Relaxed structures from a DFT study of a free-standing 1.11 nm thick (111) film of Ir (Fm-3m); 5 atomic layers, with 7.8 Cl atoms/nm² adsorbed in an ordered layer on the top face

They can include metastable forms, forms that only their symmetry keeps from distorting, and reference structures, such as a clean host or a free molecule. Many lattices were held, and may come from another functional.

A film (1 Cl and 10 Ir atoms), relaxed in PBEsol:
11
Lattice="4.0861 2.3591 0 -1.362 2.3591 0 0 0 23.9" pbc="T T F"
Ir 1.304 0.772 7.574
Ir 2.673 3.134 7.574
Ir 1.309 2.347 9.735
Ir 4.039 2.35 9.733
Ir -0.048 1.565 11.945
Ir 2.684 1.568 11.927
Ir 2.664 3.126 14.111
Ir 1.303 0.764 14.192
Ir 1.276 2.32 16.309
Ir 4.036 2.352 16.307
Cl 2.877 1.747 18.28

A film (1 Cl and 10 Ir atoms), relaxed in PBEsol:
11
Lattice="4.0861 2.3591 0 -1.362 2.3591 0 0 0 23.9" pbc="T T F"
Ir 0.044 3.087 7.559
Ir 2.768 3.087 7.555
Ir -1.317 2.301 9.719
Ir 1.412 2.304 9.718
Ir 0.042 1.513 11.904
Ir 1.405 3.872 11.934
Ir 0.05 3.092 14.137
Ir 2.77 3.089 14.124
Ir -1.3 2.312 16.254
Ir 1.425 2.312 16.344
Cl 1.494 2.35 18.616

A film (1 Cl and 10 Ir atoms), relaxed in PBEsol:
11
Lattice="4.0861 2.3591 0 -1.362 2.3591 0 0 0 23.9" pbc="T T F"
Ir 2.713 3.139 7.55
Ir -0.018 3.135 7.551
Ir 1.348 2.351 9.711
Ir 2.716 4.713 9.71
Ir -0.01 1.567 11.921
Ir 1.36 3.93 11.902
Ir 2.699 3.131 14.088
Ir -0.025 3.13 14.167
Ir 1.311 2.329 16.285
Ir 2.713 4.711 16.283
Cl 1.592 4.064 18.259

A film (1 Cl and 10 Ir atoms), relaxed in r2SCAN:
11
Lattice="4.0861 2.3591 0 -1.362 2.3591 0 0 0 23.9" pbc="T T F"
Ir 0.124 3.217 7.478
Ir 2.848 3.217 7.483
Ir -1.236 2.431 9.657
Ir 1.484 2.429 9.657
Ir 0.119 1.641 11.889
Ir 1.48 4 11.858
Ir 0.123 3.216 14.094
Ir 2.849 3.217 14.108
Ir 1.495 2.435 16.235
Ir -1.228 2.436 16.338
Cl -1.194 2.456 18.628

A film (1 Cl and 10 Ir atoms), relaxed in PBEsol:
11
Lattice="4.0861 2.3591 0 -1.362 2.3591 0 0 0 23.9" pbc="T T F"
Ir 0.039 3.144 7.562
Ir 2.763 3.132 7.562
Ir -1.323 2.349 9.72
Ir 1.408 2.35 9.72
Ir 0.053 1.564 11.914
Ir 1.41 3.911 11.926
Ir 0.04 3.12 14.106
Ir 2.743 3.134 14.162
Ir -1.348 2.349 16.291
Ir 1.441 2.285 16.301
Cl 0.658 1.194 18.284

A film (1 Cl and 10 Ir atoms), relaxed in r2SCAN:
11
Lattice="4.0861 2.3591 0 -1.362 2.3591 0 0 0 23.9" pbc="T T F"
Ir 0.04 3.139 7.522
Ir 2.763 3.126 7.525
Ir -1.321 2.346 9.698
Ir 1.41 2.344 9.699
Ir 0.053 1.562 11.906
Ir 1.411 3.909 11.921
Ir 0.039 3.125 14.111
Ir 2.742 3.141 14.18
Ir 1.438 2.285 16.325
Ir -1.349 2.359 16.316
Cl 0.659 1.196 18.345
